Relaxed surfaces of SnCa2O4 (Pbam)

Miller indices refer to the conventional cell with roughly a = 5.7 Å, b = 9.7 Å, c = 3.3 Å. A slab's termination, or an adsorbate's site, needn't be the most stable one. Unless it was free, the lattice is the bulk crystal's, which may come from another functional.

A (111) slab (16 Ca, 32 O and 8 Sn atoms), relaxed in r2SCAN:
56
Lattice="6.6081 0 0 1.6147 10.1216 0 0 0 24.9858" pbc="T T F"
O 1.722 2.757 7.541
Ca 2.848 7.889 7.816
O 4.549 4.111 7.896
Ca 6.114 2.511 7.988
O 1.964 9.916 7.986
O 7.262 7.457 8.182
O 4.381 1.045 8.549
Sn 2.649 4.156 8.542
Sn 6.732 9.343 8.621
Ca 5.537 5.98 8.71
Ca 2.103 0.93 8.906
O 4.738 8.59 8.943
O 3.132 6.056 9.155
O 7.281 4.627 9.397
O 6.81 1.835 10.186
O 2.862 3.25 10.385
Ca 1.322 6.815 10.473
O 6.953 9.117 10.643
Ca 4.556 1.759 10.808
O 5.646 6.602 10.987
Sn 0.866 3.49 11.143
Sn 4.972 8.506 11.133
O 2.715 0.296 11.208
Ca 3.834 5.237 11.473
O 3.065 7.83 11.73
Ca 0.461 0.086 11.763
O 5.553 3.739 12.036
O 1.567 5.155 12.089
O 5.19 0.983 12.897
O 1.204 2.399 12.949
Ca 6.297 6.052 13.223
O 5.307 8.43 13.256
Ca 2.924 0.902 13.513
Sn 5.891 2.649 13.843
O 4.042 5.843 13.777
Sn 3.4 7.754 13.853
O 2.726 9.658 13.998
Ca 2.202 4.379 14.178
O 1.419 7.144 14.343
Ca 7.05 9.445 14.512
O 3.896 2.889 14.601
O 6.555 4.304 14.8
O 6.084 1.511 15.588
O 3.625 0.083 15.831
O 3.634 7.67 16.043
Ca 4.654 5.209 16.08
Ca 1.221 0.159 16.276
Sn 4.108 1.983 16.444
O 2.376 5.094 16.436
Sn 1.639 6.918 16.365
O 7.718 8.803 16.804
Ca 0.644 3.628 16.998
O 6.408 6.344 16.999
O 2.208 2.028 17.089
Ca 5.524 8.371 17.17
O 5.035 3.381 17.445

A (101) slab (16 Ca, 32 O and 8 Sn atoms), relaxed in r2SCAN:
56
Lattice="6.6081 0 0 0 9.7151 0 0 0 26.5058" pbc="T T F"
O 0.424 0.417 7.919
O 4.206 1.717 7.898
Ca 1.257 8.16 8.154
Ca 2 1.937 8.362
Sn 5.114 0.084 8.46
O 5.649 7.841 8.587
O 2.852 4.493 9.098
O 3.155 9.026 9.065
O 0.269 3.103 9.34
Ca 3.913 6.603 9.495
Ca 4.601 3.138 9.7
Sn 1.041 4.814 9.932
O 1.539 6.768 9.988
O 5.32 0.416 10.487
O 5.658 5.405 10.522
O 2.689 1.813 10.649
Ca 6.306 7.893 10.97
Sn 3.35 9.661 11.101
Ca 0.433 1.719 11.267
O 4.043 7.786 11.542
O 1.268 4.436 11.926
O 1.44 9.179 11.888
O 5.22 3.004 12.09
Ca 2.226 6.641 12.407
Sn 5.86 4.86 12.576
Ca 2.964 3.044 12.678
O 6.553 6.722 12.991
O 3.687 0.473 13.155
O 3.952 5.33 13.35
O 1.086 1.864 13.515
Ca 4.675 7.902 13.827
Sn 1.779 0.003 13.929
Ca 5.413 1.783 14.098
O 2.419 7.862 14.416
O 6.199 4.321 14.617
O 6.371 9.294 14.58
O 3.596 2.928 14.964
Ca 0.598 6.577 15.239
Sn 4.289 4.804 15.404
Ca 1.333 3.035 15.536
O 4.95 6.67 15.856
O 1.981 0.548 15.984
O 2.319 5.273 16.019
O 6.1 1.91 16.518
Sn 6.598 9.671 16.573
Ca 3.038 7.996 16.805
Ca 3.726 1.745 17.01
O 0.763 7.96 17.166
O 4.484 4.169 17.441
O 4.787 9.35 17.408
O 1.991 2.983 17.919
Sn 2.525 4.942 18.045
Ca 5.639 6.795 18.144
Ca 6.383 3.302 18.351
O 0.607 5.274 18.587
O 3.433 6.575 18.607

A (010) slab (8 Ca, 16 O and 4 Sn atoms), relaxed in r2SCAN:
28
Lattice="3.2665 0 0 0 5.7442 0 0 0 33.3377" pbc="T T F"
O 0 1.856 7.604
Ca 1.633 0.501 7.847
O 1.633 4.216 8.902
Sn 0 2.892 9.336
O 1.633 1.601 9.924
O 0 3.672 11.219
Ca 1.633 5.341 11.197
O 0 0.793 12.383
Ca 1.633 2.474 12.441
O 1.633 4.446 13.756
Sn 0 0.009 14.25
O 1.633 1.305 14.722
Ca 1.633 3.275 16
O 0 4.96 16.114
O 0 2.088 17.224
Ca 1.633 0.402 17.338
O 1.633 4.178 18.615
Sn 0 2.881 19.088
O 1.633 1.574 19.582
Ca 1.633 5.347 20.897
O 0 3.666 20.954
O 0 0.8 22.118
Ca 1.633 2.469 22.141
O 1.633 4.473 23.414
Sn 0 0.02 24.002
O 1.633 1.344 24.435
Ca 1.633 3.373 25.491
O 0 4.728 25.734

A (011) slab (16 Ca, 32 O and 8 Sn atoms), relaxed in r2SCAN:
56
Lattice="5.7442 0 0 0 10.2496 0 0 0 27.0502" pbc="T T F"
O 0.722 7.539 7.466
Ca 0.48 2.644 7.652
O 4.466 3.685 8.245
O 5.139 0.652 8.391
O 1.567 4.619 8.376
Sn 0.042 9.085 8.383
Ca 5.384 5.69 8.635
O 2.019 1.841 9.065
Ca 2.377 6.913 9.073
Sn 2.918 3.613 9.546
O 4.348 8.204 9.493
O 1.343 9.087 9.926
Ca 3.267 0.229 10.064
O 3.641 5.412 10.268
O 0.739 6.428 10.615
Ca 0.411 1.451 10.657
O 4.155 2.569 11.03
Sn 5.704 8.139 11.325
O 1.562 3.52 11.357
Ca 5.324 4.699 11.74
O 4.924 9.947 11.732
O 2.058 0.744 12.121
Ca 2.452 5.95 12.195
Sn 2.844 2.537 12.682
O 4.391 7.218 12.655
O 1.263 8.113 12.961
O 3.638 4.285 13.345
Ca 3.241 9.341 13.289
O 0.766 5.364 13.706
Ca 0.369 0.308 13.761
O 4.135 1.536 14.089
O 1.519 2.431 14.395
Sn 5.716 7.112 14.369
Ca 5.324 3.699 14.855
O 4.93 8.904 14.929
Ca 2.452 4.95 15.31
O 2.052 9.951 15.318
Sn 2.832 1.51 15.725
O 4.434 6.129 15.693
O 1.283 7.08 16.021
O 3.611 3.22 16.435
Ca 3.283 8.198 16.393
O 0.769 4.236 16.783
Ca 0.395 9.42 16.986
O 4.215 0.562 17.125
Sn 0.046 6.035 17.505
O 1.476 1.444 17.558
Ca 5.249 2.736 17.977
O 4.891 7.807 17.985
Ca 2.512 3.959 18.415
Sn 2.914 0.564 18.667
O 4.439 5.029 18.674
O 2.267 8.997 18.66
O 1.594 5.963 18.805
Ca 3.352 7.004 19.398
O 3.594 2.109 19.584
